Relaxed surfaces of Cs2RbAg (P21/m)

Miller indices refer to the conventional cell with roughly a = 7.5 Å, b = 5.1 Å, c = 15.5 Å, beta = 97.8°. A slab's termination, or an adsorbate's site, needn't be the most stable one. Unless it was free, the lattice is the bulk crystal's, which may come from another functional.

A (101) slab (4 Ag, 8 Cs and 4 Rb atoms), relaxed in r2SCAN:
16
Lattice="5.1185 0 0 0 17.9235 0 0 0 27.7401" pbc="T T F"
Cs 1.28 17.758 8.309
Cs 1.28 13.172 9.091
Rb 3.839 4.833 9.342
Ag 3.839 15.688 10.36
Ag 1.28 15.935 11.524
Rb 1.28 8.706 11.665
Cs 3.839 0.824 12.252
Cs 3.839 13.511 13.311
Cs 1.28 4.412 14.429
Cs 1.28 17.1 15.488
Rb 3.839 9.218 16.076
Ag 3.839 1.988 16.216
Ag 1.28 2.235 17.381
Rb 1.28 13.091 18.398
Cs 3.839 4.751 18.65
Cs 3.839 0.166 19.431

A (100) slab (4 Ag, 8 Cs and 4 Rb atoms), relaxed in r2SCAN:
16
Lattice="5.1185 0 0 0 15.1565 0 0 0 29.0426" pbc="T T F"
Cs 1.28 13.104 8.078
Rb 1.28 7.863 8.6
Cs 1.28 2.435 9.392
Ag 3.839 14.807 10.313
Ag 1.28 14.495 11.482
Cs 3.839 11.54 11.974
Rb 3.839 6.363 12.672
Cs 3.839 1.47 13.417
Cs 1.28 13.687 15.625
Rb 1.28 8.793 16.371
Cs 1.28 3.616 17.068
Ag 3.839 0.662 17.561
Ag 1.28 0.349 18.729
Cs 3.839 12.721 19.651
Rb 3.839 7.294 20.443
Cs 3.839 2.052 20.965

A (001) slab (2 Ag, 4 Cs and 2 Rb atoms), relaxed in r2SCAN with the first 3 atoms held:
8
Lattice="5.1185 0 0 0 7.64 0 0 0 28.0376" pbc="T T F"
Ag 1.28 4.434 11.59
Cs 1.28 1.02 12.9
Cs 3.839 4.712 14.535
Cs 1.28 2.903 8.272
Cs 3.839 6.617 9.819
Ag 3.839 3.22 11.121
Rb 1.28 0.857 17.826
Rb 3.839 4.668 19.854
